Relaxed structures from a DFT study of P on W's site at the 1/2⟨111⟩ screw dislocation in W (Im-3m)

They can include metastable forms and reference structures, such as a clean host or a free molecule. Learned potentials proposed many of the starting structures, and made any amorphous part.

The defect in the dipole's cell (PW692), relaxed in PBEsol with the first 510 atoms held:
693
Lattice="27.0911 -24.573 1.3645 27.0911 24.573 -1.3645 0 0 8.1959" pbc="T T T"
W 27.739 21.22 -1.048
W 14.846 12.286 -0.56
W 38.057 12.286 -0.622
W 18.725 10.058 -0.394
W 34.188 10.056 -0.444
W 18.725 14.513 -0.394
W 34.188 14.516 -0.444
W 18.73 5.598 -0.292
W 22.596 7.825 -0.271
W 30.321 7.82 -0.297
W 26.46 10.053 -0.285
W 22.595 12.285 -0.315
W 30.324 12.285 -0.341
W 26.46 14.517 -0.285
W 22.596 16.746 -0.27
W 30.321 16.75 -0.297
W 30.312 3.35 -0.165
W 26.457 5.587 -0.202
W 26.457 18.983 -0.201
W 30.312 21.222 -0.164
W 18.73 1.13 -0.056
W 9.648 3.382 -0.082
W 22.593 3.359 -0.137
W 44.512 5.593 -0.102
W 26.447 1.117 -0.048
W 26.448 23.455 -0.047
W 40.648 3.377 0.072
W 9.663 7.834 0.073
W 18.719 -3.354 0.215
W 34.16 -3.37 0.227
W 14.889 -1.138 0.218
W 38.027 -1.144 0.23
W 40.638 7.83 0.151
W 47.11 -3.366 0.29
W 13.558 5.616 0.33
W 13.552 10.061 0.293
W 4.501 -1.111 0.377
W 43.255 -1.134 0.372
W 50.966 -1.122 0.412
W 36.764 5.599 0.416
W 36.767 10.057 0.356
W 36.767 14.515 0.355
W 14.84 -5.6 0.491
W 8.349 1.134 0.536
W 47.103 1.11 0.531
W 17.436 7.83 0.506
W 32.897 7.823 0.546
W 17.432 12.285 0.46
W 32.9 12.285 0.502
W 32.897 16.749 0.546
W 38.052 -10.062 0.614
W 38.046 -5.617 0.577
W 21.306 10.056 0.584
W 29.036 10.053 0.603
W 25.172 12.285 0.616
W 21.306 14.514 0.584
W 29.035 14.518 0.603
W 13.577 1.143 0.677
W 36.715 1.137 0.689
W 17.444 3.369 0.681
W 32.885 3.353 0.693
W 21.307 5.595 0.679
W 29.031 5.586 0.688
W 25.172 7.822 0.658
W 25.172 16.748 0.659
W 21.307 18.976 0.68
W 29.031 18.985 0.689
W 10.966 -7.831 0.756
W 41.941 -7.835 0.835
W 10.956 -3.378 0.835
W 25.167 3.355 0.781
W 43.236 3.365 0.773
W 25.166 21.217 0.783
W 21.302 1.125 0.865
W 29.02 1.113 0.852
W 8.365 5.604 0.854
W 43.219 7.826 0.924
W 7.092 -5.594 1.009
W 41.956 -3.383 0.989
W 17.446 -1.116 1.026
W 25.157 -1.118 0.955
W 32.874 -1.131 0.963
W 45.821 -5.601 1.074
W 39.346 1.143 1.141
W 12.257 3.415 1.137
W 39.347 5.603 1.138
W 12.257 7.837 1.137
W 39.348 10.059 1.138
W 49.684 -3.36 1.23
W 7.067 -1.116 1.246
W 17.422 -5.593 1.263
W 36.739 -3.383 1.285
W 45.821 -1.131 1.311
W 16.141 10.059 1.327
W 35.477 12.286 1.317
W 16.141 14.512 1.328
W 36.754 -7.834 1.438
W 13.556 -3.378 1.437
W 3.211 1.126 1.408
W 49.675 1.114 1.422
W 16.149 5.603 1.419
W 35.477 7.826 1.351
W 35.476 16.746 1.351
W 13.547 -12.287 1.528
W 13.547 -7.831 1.515
W 35.459 3.365 1.501
W 20.017 7.828 1.501
W 23.884 10.054 1.53
W 31.611 10.053 1.461
W 20.015 12.285 1.454
W 27.748 12.285 1.518
W 23.884 14.516 1.531
W 31.611 14.518 1.461
W 20.017 16.743 1.502
W 10.935 1.141 1.594
W 41.98 1.137 1.584
W 7.069 3.37 1.591
W 45.81 3.354 1.582
W 23.882 5.591 1.617
W 31.605 5.588 1.551
W 27.747 7.82 1.56
W 27.747 16.75 1.561
W 23.882 18.98 1.618
W 31.605 18.983 1.552
W 40.643 -10.062 1.658
W 40.648 -5.617 1.696
W 16.163 1.133 1.737
W 31.592 1.111 1.744
W 20.019 3.365 1.655
W 27.739 3.351 1.683
W 27.739 21.22 1.684
W 9.673 -5.6 1.781
W 23.876 1.121 1.778
W 27.728 -23.452 1.859
W 44.527 -7.831 1.871
W 20.012 -1.111 1.896
W 27.729 -1.121 1.861
W 35.441 -1.134 1.903
W 10.956 5.617 1.943
W 41.931 5.599 1.859
W 41.928 10.058 1.919
W 44.535 -3.37 2.048
W 40.669 -1.142 2.046
W 5.793 -3.355 2.058
W 16.145 -3.365 2.138
W 9.624 -1.138 2.056
W 38.057 7.83 2.124
W 38.057 12.286 2.11
W 35.455 -5.603 2.22
W 1.929 -1.114 2.218
W 48.393 -1.127 2.232
W 38.048 3.378 2.202
W 14.85 7.834 2.201
W 14.846 12.286 2.172
W 16.128 -7.826 2.288
W 5.783 1.13 2.329
W 52.247 1.117 2.321
W 18.725 10.058 2.338
W 34.188 10.056 2.288
W 18.725 14.513 2.338
W 34.188 14.516 2.288
W 44.537 1.116 2.394
W 14.865 3.382 2.354
W 18.73 5.598 2.44
W 34.182 5.592 2.377
W 30.321 7.82 2.435
W 26.46 10.053 2.447
W 22.595 12.285 2.417
W 30.324 12.285 2.391
W 26.46 14.517 2.447
W 30.321 16.75 2.435
W 39.348 -12.287 2.501
W 12.256 -10.059 2.502
W 39.347 -7.838 2.502
W 12.257 -5.603 2.502
W 39.347 -3.416 2.502
W 12.258 -1.144 2.499
W 26.457 5.587 2.53
W 22.596 7.825 2.461
W 22.596 16.746 2.462
W 26.457 18.983 2.531
W 34.158 1.115 2.613
W 9.648 3.382 2.65
W 22.593 3.359 2.595
W 30.312 3.35 2.567
W 44.512 5.593 2.63
W 30.312 21.222 2.568
W 18.73 1.13 2.676
W 26.447 1.117 2.684
W 26.448 23.455 2.685
W 43.239 -5.604 2.786
W 22.584 -1.114 2.787
W 30.302 -1.126 2.774
W 40.648 3.377 2.804
W 9.663 7.834 2.805
W 8.368 -3.366 2.867
W 18.719 -3.354 2.947
W 40.638 7.83 2.883
W 34.16 -3.37 2.959
W 47.11 -3.366 3.022
W 14.889 -1.138 2.95
W 38.027 -1.144 2.962
W 13.552 10.061 3.025
W 4.501 -1.111 3.109
W 43.255 -1.134 3.104
W 50.966 -1.122 3.144
W 13.558 5.616 3.062
W 36.764 5.599 3.148
W 36.767 10.057 3.088
W 36.767 14.515 3.087
W 14.84 -5.6 3.223
W 17.436 7.83 3.238
W 17.432 12.285 3.192
W 32.9 12.285 3.234
W 38.052 -14.512 3.345
W 14.837 -10.058 3.283
W 38.052 -10.062 3.346
W 38.046 -5.617 3.309
W 8.349 1.134 3.268
W 47.103 1.11 3.263
W 32.897 7.823 3.278
W 21.306 10.056 3.316
W 29.036 10.053 3.335
W 25.172 12.285 3.348
W 21.306 14.514 3.316
W 29.035 14.518 3.335
W 32.897 16.749 3.278
W 13.577 1.143 3.409
W 36.715 1.138 3.421
W 17.444 3.369 3.413
W 32.885 3.353 3.425
W 21.307 5.595 3.411
W 29.031 5.586 3.42
W 25.172 7.822 3.39
W 25.172 16.748 3.391
W 21.307 18.976 3.412
W 29.031 18.985 3.421
W 10.966 -7.831 3.488
W 25.167 3.355 3.513
W 43.236 3.365 3.505
W 25.166 21.217 3.515
W 41.941 -7.835 3.567
W 10.956 -3.378 3.567
W 21.302 1.125 3.597
W 29.02 1.113 3.584
W 8.365 5.604 3.586
W 7.092 -5.594 3.741
W 41.956 -3.383 3.721
W 25.157 -1.118 3.687
W 32.874 -1.131 3.695
W 43.219 7.826 3.656
W 45.821 -5.601 3.806
W 17.446 -1.116 3.758
W 39.346 1.143 3.873
W 12.257 3.415 3.869
W 39.347 5.603 3.87
W 12.257 7.837 3.869
W 39.348 10.059 3.87
W 17.422 -5.593 3.995
W 36.739 -3.383 4.017
W 49.684 -3.36 3.962
W 7.067 -1.116 3.978
W 45.821 -1.131 4.042
W 35.477 12.286 4.049
W 3.211 1.126 4.14
W 35.477 7.826 4.083
W 16.141 10.059 4.059
W 16.141 14.512 4.06
W 35.476 16.746 4.083
W 13.547 -7.831 4.247
W 36.754 -7.834 4.17
W 13.556 -3.378 4.169
W 49.675 1.114 4.154
W 35.459 3.365 4.233
W 16.149 5.603 4.151
W 20.017 7.828 4.233
W 31.611 10.053 4.193
W 20.015 12.285 4.186
W 31.611 14.518 4.193
W 20.017 16.743 4.234
W 13.547 -12.287 4.26
W 10.935 1.141 4.326
W 41.98 1.137 4.316
W 7.069 3.37 4.323
W 45.811 3.354 4.314
W 23.882 5.591 4.349
W 31.605 5.588 4.283
W 27.747 7.82 4.292
W 23.884 10.054 4.262
W 27.748 12.285 4.25
W 23.884 14.516 4.263
W 27.747 16.75 4.293
W 31.605 18.983 4.283
W 40.643 -10.062 4.39
W 40.648 -5.617 4.428
W 20.019 3.365 4.387
W 27.739 3.351 4.415
W 23.882 18.98 4.35
W 27.739 21.22 4.416
W 9.673 -5.6 4.513
W 16.163 1.133 4.469
W 23.876 1.121 4.51
W 31.592 1.111 4.475
W 27.728 -23.452 4.591
W 44.527 -7.831 4.603
W 20.012 -1.111 4.628
W 27.729 -1.121 4.593
W 35.441 -1.134 4.635
W 41.931 5.599 4.591
W 10.956 5.617 4.675
W 41.928 10.058 4.651
W 5.793 -3.355 4.79
W 44.535 -3.37 4.78
W 9.624 -1.138 4.788
W 40.669 -1.142 4.778
W 38.057 12.286 4.842
W 16.145 -3.365 4.87
W 38.048 3.378 4.934
W 14.85 7.834 4.933
W 38.057 7.83 4.856
W 14.846 12.286 4.904
W 16.128 -7.827 5.02
W 35.455 -5.603 4.952
W 1.929 -1.114 4.95
W 48.393 -1.127 4.964
W 34.188 10.056 5.02
W 34.188 14.516 5.02
W 5.783 1.13 5.061
W 44.537 1.116 5.126
W 52.247 1.117 5.053
W 14.865 3.382 5.086
W 34.182 5.592 5.109
W 18.725 10.058 5.07
W 22.595 12.285 5.149
W 30.324 12.285 5.123
W 18.725 14.513 5.07
W 39.348 -12.287 5.233
W 12.256 -10.059 5.234
W 39.347 -7.838 5.234
W 12.257 -5.603 5.234
W 39.347 -3.416 5.234
W 12.258 -1.144 5.231
W 18.73 5.598 5.172
W 22.596 7.825 5.193
W 30.321 7.82 5.167
W 26.46 10.053 5.179
W 26.46 14.517 5.179
W 22.596 16.746 5.194
W 30.321 16.75 5.167
W 34.158 1.115 5.345
W 22.593 3.359 5.327
W 30.312 3.35 5.299
W 26.457 5.587 5.262
W 26.457 18.983 5.263
W 30.312 21.222 5.3
W 18.73 1.13 5.408
W 26.447 1.117 5.416
W 9.648 3.382 5.382
W 44.512 5.593 5.362
W 26.448 23.455 5.417
W 43.239 -5.604 5.518
W 22.584 -1.114 5.519
W 30.302 -1.126 5.506
W 40.648 3.377 5.536
W 9.663 7.834 5.537
W 8.368 -3.366 5.599
W 40.638 7.83 5.615
W 18.719 -3.354 5.679
W 34.16 -3.37 5.691
W 14.889 -1.138 5.682
W 38.027 -1.144 5.694
W 47.11 -3.366 5.754
W 4.501 -1.111 5.841
W 43.255 -1.134 5.836
W 13.558 5.616 5.794
W 13.552 10.061 5.757
W 36.767 10.057 5.819
W 36.767 14.515 5.819
W 50.966 -1.122 5.876
W 36.764 5.599 5.88
W 17.432 12.285 5.924
W 14.837 -10.058 6.015
W 14.84 -5.6 5.955
W 38.046 -5.617 6.041
W 8.349 1.134 6
W 47.103 1.11 5.995
W 17.436 7.83 5.97
W 32.897 7.823 6.01
W 21.306 10.056 6.048
W 32.9 12.285 5.966
W 21.306 14.514 6.048
W 32.897 16.749 6.01
W 38.052 -14.512 6.077
W 38.052 -10.062 6.078
W 13.577 1.143 6.141
W 17.444 3.369 6.145
W 21.307 5.595 6.143
W 25.172 7.822 6.122
W 29.036 10.053 6.067
W 25.172 12.285 6.08
W 29.035 14.518 6.067
W 25.172 16.748 6.123
W 21.307 18.976 6.144
W 10.966 -7.831 6.22
W 36.715 1.138 6.153
W 25.167 3.355 6.245
W 32.885 3.353 6.157
W 43.236 3.365 6.237
W 29.031 5.586 6.152
W 29.031 18.985 6.153
W 25.166 21.217 6.247
W 41.941 -7.835 6.299
W 10.956 -3.378 6.299
W 21.302 1.125 6.329
W 29.02 1.113 6.316
W 8.365 5.604 6.318
W 25.157 -1.118 6.419
W 32.874 -1.131 6.427
W 43.219 7.826 6.388
W 7.092 -5.594 6.473
W 45.821 -5.601 6.538
W 41.956 -3.383 6.453
W 17.446 -1.116 6.49
W 39.346 1.143 6.604
W 12.257 3.415 6.601
W 39.347 5.603 6.602
W 12.257 7.837 6.601
W 39.348 10.059 6.602
W 17.422 -5.593 6.727
W 36.739 -3.383 6.749
W 49.684 -3.36 6.693
W 7.067 -1.116 6.71
W 45.821 -1.131 6.774
W 35.477 7.826 6.815
W 16.141 10.059 6.791
W 35.477 12.286 6.781
W 16.141 14.512 6.792
W 35.476 16.746 6.815
W 36.754 -7.834 6.902
W 13.556 -3.378 6.901
W 3.211 1.126 6.872
W 49.675 1.114 6.886
W 16.149 5.603 6.883
W 31.611 10.053 6.925
W 20.015 12.285 6.918
W 31.611 14.518 6.926
W 13.547 -12.287 6.992
W 13.547 -7.831 6.979
W 41.98 1.137 7.048
W 35.459 3.365 6.965
W 45.81 3.354 7.046
W 31.605 5.588 7.015
W 20.017 7.828 6.965
W 27.747 7.82 7.024
W 23.884 10.054 6.994
W 27.748 12.285 6.982
W 23.884 14.516 6.995
W 20.017 16.743 6.966
W 27.747 16.75 7.025
W 31.605 18.983 7.016
W 40.643 -10.062 7.122
W 10.935 1.141 7.058
W 7.069 3.37 7.055
W 20.019 3.365 7.119
W 27.739 3.351 7.147
W 23.882 5.591 7.081
W 23.882 18.98 7.082
W 9.673 -5.6 7.245
W 40.648 -5.617 7.16
W 16.163 1.133 7.201
W 23.876 1.121 7.242
W 31.592 1.111 7.208
W 27.728 -23.452 7.323
W 44.527 -7.831 7.335
W 27.729 -1.121 7.325
W 41.931 5.599 7.323
W 20.012 -1.111 7.36
W 35.441 -1.134 7.367
W 10.956 5.617 7.407
W 41.928 10.058 7.383
W 5.793 -3.355 7.522
W 44.535 -3.37 7.512
W 9.624 -1.138 7.52
W 40.669 -1.142 7.51
W 16.145 -3.365 7.602
W 38.057 7.83 7.588
W 35.455 -5.603 7.684
W 1.929 -1.114 7.682
W 48.393 -1.127 7.696
W 38.048 3.378 7.666
W 14.85 7.834 7.665
W 16.128 -7.827 7.752
W 5.783 1.13 7.793
W 52.247 1.117 7.785
W 14.865 3.382 7.819
W 34.182 5.592 7.841
W 44.537 1.116 7.858
W 39.348 -12.287 7.966
W 12.256 -10.059 7.966
W 39.347 -7.838 7.966
W 12.257 -5.603 7.966
W 39.347 -3.416 7.966
W 12.258 -1.144 7.963
W 34.158 1.115 8.077
W 43.239 -5.604 8.25
W 30.302 -1.126 8.238
W 8.368 -3.366 8.331
W 22.584 -1.114 8.251
W 14.837 -10.058 8.748
W 38.052 -14.512 8.809
W 4.494 3.365 0.617
W 47.091 5.59 0.723
W 29.01 -3.361 1.044
W 25.148 -18.982 1.108
W 25.147 -5.591 1.109
W 21.293 -3.353 1.072
W 32.872 -18.972 1.198
W 21.285 -16.75 1.204
W 29 -16.734 1.181
W 25.139 -14.524 1.177
W 29.011 -12.285 1.213
W 25.14 -10.048 1.177
W 21.285 -7.823 1.204
W 29 -7.838 1.181
W 32.872 -5.6 1.199
W 32.876 -14.513 1.301
W 21.297 -12.286 1.25
W 32.876 -10.059 1.301
W 17.418 -14.516 1.35
W 17.418 -10.057 1.35
W 36.757 -12.287 1.468
W 23.866 -21.219 1.955
W 27.72 -18.975 2.022
W 27.72 -5.598 2.023
W 23.865 -3.354 1.956
W 31.585 -3.365 1.984
W 23.858 -16.75 2.076
W 31.582 -16.74 2.138
W 27.708 -14.497 2.113
W 23.881 -12.286 2.126
W 27.709 -10.074 2.113
W 23.858 -7.822 2.077
W 31.582 -7.833 2.138
W 20 -5.59 2.088
W 19.999 -14.516 2.178
W 31.587 -12.286 2.184
W 20 -10.056 2.178
W 35.462 -14.512 2.312
W 16.127 -12.287 2.322
W 35.462 -10.061 2.312
W 48.383 3.351 2.438
W 26.437 -21.215 2.856
W 26.437 -3.358 2.858
W 22.575 -18.981 2.953
W 30.293 -18.972 2.957
W 26.433 -16.735 2.98
W 22.581 -14.511 3.035
P 26.438 -12.288 3.029
W 22.581 -10.061 3.035
W 26.433 -7.837 2.98
W 22.576 -5.592 2.954
W 30.293 -5.601 2.958
W 18.709 -16.748 3.093
W 34.166 -16.741 3.133
W 30.287 -14.508 3.054
W 18.71 -12.286 3.134
W 30.287 -10.063 3.055
W 18.709 -7.825 3.093
W 34.166 -7.832 3.133
W 34.166 -12.286 3.18
W 4.493 3.367 3.349
W 47.091 5.591 3.455
W 29.011 -21.212 3.774
W 25.149 -18.978 3.839
W 25.148 -5.595 3.84
W 21.292 -3.351 3.804
W 29.01 -3.361 3.775
W 32.872 -18.972 3.929
W 21.288 -16.747 3.935
W 29.008 -16.745 3.91
W 25.156 -14.496 3.917
W 25.156 -10.076 3.917
W 21.288 -7.826 3.935
W 29.008 -7.827 3.911
W 32.872 -5.6 3.931
W 32.873 -14.512 4.032
W 21.281 -12.286 3.981
W 28.99 -12.286 3.951
W 32.873 -10.06 4.032
W 17.418 -14.516 4.082
W 17.418 -10.057 4.082
W 36.759 -12.287 4.199
W 23.866 -21.219 4.687
W 23.865 -3.354 4.688
W 31.584 -3.367 4.715
W 27.721 -18.978 4.753
W 23.865 -16.737 4.806
W 23.865 -7.835 4.807
W 20 -5.59 4.82
W 27.721 -5.594 4.754
W 31.584 -16.742 4.869
W 19.995 -14.518 4.909
W 27.722 -14.52 4.851
W 23.848 -12.286 4.865
W 31.575 -12.286 4.913
W 19.995 -10.055 4.909
W 27.723 -10.052 4.851
W 31.585 -7.83 4.87
W 35.462 -14.512 5.043
W 35.462 -10.061 5.044
W 16.129 -12.286 5.053
W 48.384 3.352 5.17
W 26.437 -21.215 5.588
W 26.437 -3.358 5.59
W 22.574 -18.983 5.682
W 30.295 -18.973 5.691
W 26.432 -16.748 5.712
W 26.432 -7.824 5.713
W 22.574 -5.589 5.683
W 30.295 -5.599 5.692
W 18.709 -16.749 5.825
W 22.569 -14.519 5.768
W 30.297 -14.515 5.788
W 26.431 -12.286 5.753
W 22.569 -10.054 5.769
W 30.297 -10.057 5.788
W 18.709 -7.824 5.825
W 34.166 -16.741 5.865
W 18.708 -12.286 5.868
W 34.169 -12.286 5.911
W 34.166 -7.832 5.866
W 4.493 3.367 6.082
W 47.09 5.59 6.188
W 29.01 -21.213 6.506
W 21.293 -3.353 6.536
W 29.01 -3.36 6.507
W 25.146 -18.978 6.57
W 29.003 -16.736 6.64
W 25.146 -14.512 6.644
W 25.146 -10.06 6.643
W 29.003 -7.836 6.64
W 25.146 -5.594 6.571
W 32.874 -18.972 6.661
W 21.289 -16.749 6.666
W 21.291 -12.286 6.71
W 29.003 -12.286 6.677
W 21.289 -7.823 6.666
W 32.873 -5.6 6.662
W 17.417 -14.516 6.814
W 32.874 -14.51 6.763
W 17.417 -10.056 6.814
W 32.874 -10.063 6.763
W 36.757 -12.287 6.931
W 23.866 -21.22 7.42
W 23.865 -3.352 7.42
W 31.584 -3.367 7.448
W 27.723 -18.974 7.487
W 23.863 -16.741 7.543
W 23.863 -7.831 7.544
W 27.723 -5.598 7.488
W 31.581 -16.742 7.603
W 19.997 -14.515 7.643
W 27.716 -14.511 7.583
W 23.862 -12.286 7.595
W 19.998 -10.058 7.643
W 27.716 -10.061 7.583
W 31.581 -7.83 7.604
W 19.999 -5.589 7.552
W 31.578 -12.286 7.651
W 35.463 -14.513 7.776
W 16.129 -12.286 7.786
W 35.463 -10.06 7.776
W 48.384 3.352 7.903
W 26.438 -21.215 8.32
W 26.438 -3.358 8.321
W 22.575 -18.982 8.414
W 30.295 -18.975 8.423
W 26.432 -16.749 8.442
W 26.432 -7.823 8.442
W 22.575 -5.59 8.415
W 30.295 -5.598 8.423
W 22.568 -14.518 8.498
W 30.296 -14.514 8.518
W 26.431 -12.286 8.488
W 22.568 -10.054 8.498
W 30.296 -10.058 8.518
W 18.709 -16.748 8.557
W 34.166 -16.741 8.596
W 18.707 -12.286 8.6
W 34.168 -12.286 8.642
W 18.709 -7.825 8.557
W 34.166 -7.832 8.597
W 29.01 -21.212 9.239

The defect in the perfect supercell (PW215), relaxed in PBEsol with the first 36 atoms held:
216
Lattice="20.6059 0 -0.9107 11.5908 20.0759 0 0 0 8.1959" pbc="T T T"
W 7.727 8.923 0
W 11.591 11.153 0
W 23.182 13.384 0
W 19.318 15.615 0
W 10.303 8.923 0.911
W 6.439 11.153 0.911
W 18.03 13.384 0.911
W 21.894 15.615 0.911
W 9.015 6.692 1.821
W 9.015 11.153 1.821
W 20.606 13.384 1.821
W 20.606 17.845 1.821
W 7.727 8.923 2.732
W 11.591 11.153 2.732
W 23.182 13.384 2.732
W 19.318 15.615 2.732
W 10.303 8.923 3.643
W 6.439 11.153 3.643
W 18.03 13.384 3.643
W 21.894 15.615 3.643
W 9.015 6.692 4.553
W 9.015 11.153 4.553
W 20.606 13.384 4.553
W 20.606 17.845 4.553
W 7.727 8.923 5.464
W 11.591 11.153 5.464
W 23.182 13.384 5.464
W 19.318 15.615 5.464
W 10.303 8.923 6.375
W 6.439 11.153 6.375
W 18.03 13.384 6.375
W 21.894 15.615 6.375
W 9.015 6.692 7.285
W 9.015 11.153 7.285
W 20.606 13.384 7.285
W 20.606 17.845 7.285
W 20.595 0.018 -0.906
W 7.726 0.001 0.001
W 15.467 0.009 0.001
W 3.863 2.23 -0.003
W 11.597 2.232 -0.003
P 19.318 2.229 0.003
W 7.727 4.46 0
W 15.467 4.455 0
W 23.17 4.453 -0.001
W 3.859 6.687 0
W 11.593 6.691 0
W 19.318 6.676 -0.001
W 15.458 8.918 0.002
W 23.179 8.918 -0.003
W 19.318 11.151 0
W 7.727 13.386 0
W 15.454 13.383 0
W 11.588 15.62 0.001
W 27.048 15.619 0.003
W 15.45 17.85 0
W 23.184 17.848 0
W 30.909 17.861 0.001
W 2.563 0.007 0.91
W 10.304 0.001 0.91
W 18.041 0.022 0.908
W 6.433 2.23 0.913
W 14.167 2.232 0.913
W 21.868 2.231 0.906
W 18.041 4.444 0.906
W 10.304 4.461 0.91
W 6.438 6.69 0.911
W 14.171 6.688 0.91
W 21.893 6.69 0.91
W 18.033 8.917 0.909
W 14.167 11.154 0.911
W 21.894 11.152 0.91
W 10.303 13.387 0.91
W 25.758 13.385 0.911
W 14.163 15.619 0.909
W 29.622 15.621 0.91
W 18.028 17.847 0.911
W 25.762 17.851 0.91
W 5.145 0.002 1.821
W 12.881 0.002 1.821
W 9.017 2.231 1.82
W 16.736 2.232 1.834
W 5.146 4.459 1.821
W 12.881 4.461 1.821
W 20.609 4.465 1.833
W 16.751 6.679 1.818
W 5.15 8.921 1.821
W 12.88 8.922 1.821
W 20.606 8.919 1.82
W 16.743 11.151 1.821
W 24.47 11.153 1.821
W 12.878 13.385 1.821
W 16.741 15.615 1.821
W 24.471 15.617 1.822
W 12.878 17.846 1.823
W 28.34 17.86 1.818
W 7.727 0 2.732
W 15.454 0.001 2.734
W 3.848 2.23 2.728
W 11.593 2.231 2.732
W 19.316 2.229 2.73
W 7.727 4.46 2.732
W 15.455 4.462 2.733
W 3.862 6.689 2.731
W 11.592 6.691 2.732
W 19.319 6.691 2.732
W 15.456 8.921 2.732
W 23.18 8.919 2.731
W 19.318 11.151 2.732
W 7.727 13.386 2.732
W 15.454 13.386 2.731
W 11.59 15.618 2.732
W 27.046 15.617 2.733
W 15.452 17.846 2.731
W 23.184 17.847 2.733
W 11.594 20.072 2.744
W 2.575 0 3.643
W 10.303 0 3.642
W 18.033 0.006 3.633
W 6.438 2.23 3.643
W 14.177 2.232 3.643
W 21.887 2.23 3.631
W 2.575 4.461 3.642
W 10.303 4.461 3.642
W 18.034 4.456 3.631
W 6.438 6.69 3.643
W 14.172 6.691 3.641
W 21.889 6.682 3.639
W 18.03 8.916 3.641
W 14.167 11.153 3.644
W 21.894 11.153 3.642
W 10.302 13.387 3.643
W 25.758 13.386 3.643
W 14.164 15.617 3.642
W 29.619 15.621 3.641
W 10.302 17.847 3.645
W 18.029 17.847 3.642
W 25.763 17.848 3.642
W 5.147 0.004 4.552
W 12.883 0.005 4.555
W 20.603 0.006 4.564
W 9.015 2.231 4.553
W 16.749 2.232 4.565
W 5.147 4.456 4.552
W 12.883 4.458 4.554
W 20.604 4.456 4.562
W 16.748 6.682 4.554
W 24.464 6.69 4.554
W 5.151 8.921 4.552
W 12.879 8.922 4.554
W 20.608 8.917 4.555
W 16.743 11.153 4.554
W 24.469 11.151 4.553
W 12.878 13.384 4.553
W 16.742 15.615 4.553
W 24.47 15.616 4.554
W 12.873 17.855 4.552
W 28.338 17.856 4.556
W 7.727 0 5.465
W 15.455 0.001 5.464
W 3.853 2.23 5.463
W 11.592 2.231 5.464
W 19.32 2.233 5.465
W 7.727 4.461 5.464
W 15.456 4.462 5.463
W 11.592 6.691 5.464
W 19.319 6.691 5.461
W 15.457 8.92 5.465
W 23.181 8.92 5.462
W 19.319 11.15 5.464
W 7.727 13.384 5.465
W 15.454 13.385 5.463
W 11.591 15.621 5.466
W 27.047 15.619 5.465
W 15.449 17.846 5.466
W 23.183 17.848 5.464
W 2.575 0 6.373
W 10.304 0.002 6.375
W 6.437 2.23 6.374
W 14.183 2.232 6.379
W 2.577 4.46 6.372
W 10.304 4.461 6.374
W 18.028 4.466 6.362
W 6.438 6.691 6.374
W 14.169 6.691 6.375
W 21.887 6.678 6.377
W 18.031 8.919 6.375
W 14.167 11.152 6.375
W 21.894 11.151 6.374
W 10.303 13.386 6.374
W 25.757 13.384 6.375
W 14.165 15.617 6.374
W 10.302 17.847 6.374
W 18.029 17.846 6.374
W 25.759 17.849 6.376
W 29.618 20.073 6.362
W 5.149 0.001 7.285
W 12.884 0.003 7.285
W 1.293 2.23 7.272
W 9.014 2.231 7.286
W 16.767 2.231 7.29
W 20.596 4.441 7.287
W 5.15 4.46 7.285
W 12.885 4.46 7.285
W 16.743 6.691 7.284
W 5.15 8.92 7.285
W 12.88 8.922 7.286
W 20.605 8.916 7.286
W 16.743 11.152 7.285
W 24.469 11.152 7.285
W 12.878 13.387 7.285
W 9.015 15.618 7.286
W 16.741 15.615 7.286
W 24.471 15.616 7.286
W 28.334 17.848 7.286
W 12.87 17.859 7.288
